Relaxed structures: CuAu(101) on KBr(001) (rock salt structure)

The metal film is strained to fit the substrate, and the learned potential PET-MAD placed it. DFT then relaxed the substrate's upper half and the film's two nearest planes, with the rest of the film rigid.

The interface (20 Au, 9 Br, 20 Cu and 9 K atoms), relaxed in r2SCAN+rVV10:
58
Lattice="4.6221 0 0 0 13.8663 0 0 0 27.4833" pbc="T T F"
Br 2.312 2.307 5.5
K 0.002 4.617 5.517
Br 2.312 6.929 5.5
K 0.002 9.239 5.517
Br 2.312 11.551 5.5
K 0.002 13.861 5.517
Br 0 0 8.8
K 2.311 2.311 8.8
Br 0 4.622 8.8
K 2.311 6.933 8.8
Br 0 9.244 8.8
K 2.311 11.555 8.8
K 4.491 0.027 12.115
K 4.492 4.648 12.068
Br 2.174 6.921 12.144
K 4.491 9.198 12.094
Br 2.174 2.352 12.24
Br 2.17 11.536 12.329
Cu 2.197 2.996 15.124
Cu 2.191 11.333 15.065
Cu 2.208 5.796 15.195
Cu 2.214 8.539 15.24
Cu 2.215 0.242 15.263
Au 4.488 1.622 15.271
Au 4.478 4.394 15.305
Au 4.494 7.167 15.253
Au 4.48 9.94 15.303
Au 4.482 12.715 15.292
Au 1.873 4.391 17.44
Au 1.873 9.954 17.443
Cu 4.18 0.241 17.501
Au 1.862 1.631 17.471
Cu 4.182 3.001 17.513
Cu 4.177 5.795 17.504
Au 1.854 7.166 17.48
Cu 4.177 8.543 17.501
Cu 4.187 11.332 17.519
Au 1.87 12.703 17.455
Cu 1.403 0.237 19.703
Au 3.714 1.624 19.703
Cu 1.403 3.01 19.703
Au 3.714 4.397 19.703
Cu 1.403 5.784 19.703
Au 3.714 7.17 19.703
Cu 1.403 8.557 19.703
Au 3.714 9.944 19.703
Cu 1.403 11.33 19.703
Au 3.714 12.717 19.703
Cu 3.221 0.237 21.919
Au 0.91 1.624 21.919
Cu 3.221 3.01 21.919
Au 0.91 4.397 21.919
Cu 3.221 5.784 21.919
Au 0.91 7.17 21.919
Cu 3.221 8.557 21.919
Au 0.91 9.944 21.919
Cu 3.221 11.33 21.919
Au 0.91 12.717 21.919

The substrate's slab alone (9 Br and 9 K atoms), relaxed in r2SCAN+rVV10:
18
Lattice="4.6221 0 0 0 13.8663 0 0 0 27.4833" pbc="T T F"
Br 2.312 2.307 5.5
K 0.002 4.617 5.517
Br 2.312 6.929 5.5
K 0.002 9.239 5.517
Br 2.312 11.551 5.5
K 0.002 13.861 5.517
Br 0 0 8.8
K 2.311 2.311 8.8
Br 0 4.622 8.8
K 2.311 6.933 8.8
Br 0 9.244 8.8
K 2.311 11.555 8.8
K 4.573 0 12.027
K 4.575 4.625 12.038
K 4.574 9.243 12.033
Br 2.264 11.556 12.047
Br 2.264 2.312 12.059
Br 2.264 6.934 12.079

The substrate's slab alone (9 Br and 9 K atoms), relaxed in r2SCAN+rVV10:
18
Lattice="4.6221 0 0 0 13.8663 0 0 0 27.4833" pbc="T T F"
Br 2.312 2.307 5.5
K 0.002 4.617 5.517
Br 2.312 6.929 5.5
K 0.002 9.239 5.517
Br 2.312 11.551 5.5
K 0.002 13.861 5.517
Br 0 0 8.8
K 2.311 2.311 8.8
Br 0 4.622 8.8
K 2.311 6.933 8.8
Br 0 9.244 8.8
K 2.311 11.555 8.8
K 0.001 0.001 12.086
Br 2.306 2.309 12.097
K 0.001 4.623 12.086
Br 2.306 6.932 12.097
K 0.001 9.245 12.086
Br 2.306 11.554 12.097

The strained film alone (20 Au and 20 Cu atoms), relaxed in r2SCAN+rVV10:
40
Lattice="4.6221 0 0 0 13.8663 0 0 0 27.4833" pbc="T T F"
Au 4.163 1.614 14.323
Au 4.163 4.387 14.323
Au 4.163 7.16 14.323
Au 4.163 9.933 14.323
Au 4.163 12.707 14.323
Cu 1.895 0.227 14.393
Cu 1.895 3 14.393
Cu 1.895 5.774 14.393
Cu 1.895 8.547 14.393
Cu 1.895 11.32 14.393
Cu 3.689 0.227 16.544
Cu 3.689 3.001 16.544
Cu 3.689 5.774 16.544
Cu 3.689 8.547 16.544
Cu 3.689 11.32 16.544
Au 1.38 1.614 16.595
Au 1.38 4.387 16.595
Au 1.38 7.16 16.595
Au 1.38 9.934 16.595
Au 1.38 12.707 16.595
Cu 1.023 0.229 18.798
Au 3.334 1.616 18.798
Cu 1.023 3.002 18.798
Au 3.334 4.389 18.798
Cu 1.023 5.776 18.798
Au 3.334 7.162 18.798
Cu 1.023 8.549 18.798
Au 3.334 9.936 18.798
Cu 1.023 11.322 18.798
Au 3.334 12.709 18.798
Cu 2.841 0.229 21.014
Au 0.53 1.616 21.014
Cu 2.841 3.002 21.014
Au 0.53 4.389 21.014
Cu 2.841 5.776 21.014
Au 0.53 7.162 21.014
Cu 2.841 8.549 21.014
Au 0.53 9.936 21.014
Cu 2.841 11.322 21.014
Au 0.53 12.709 21.014
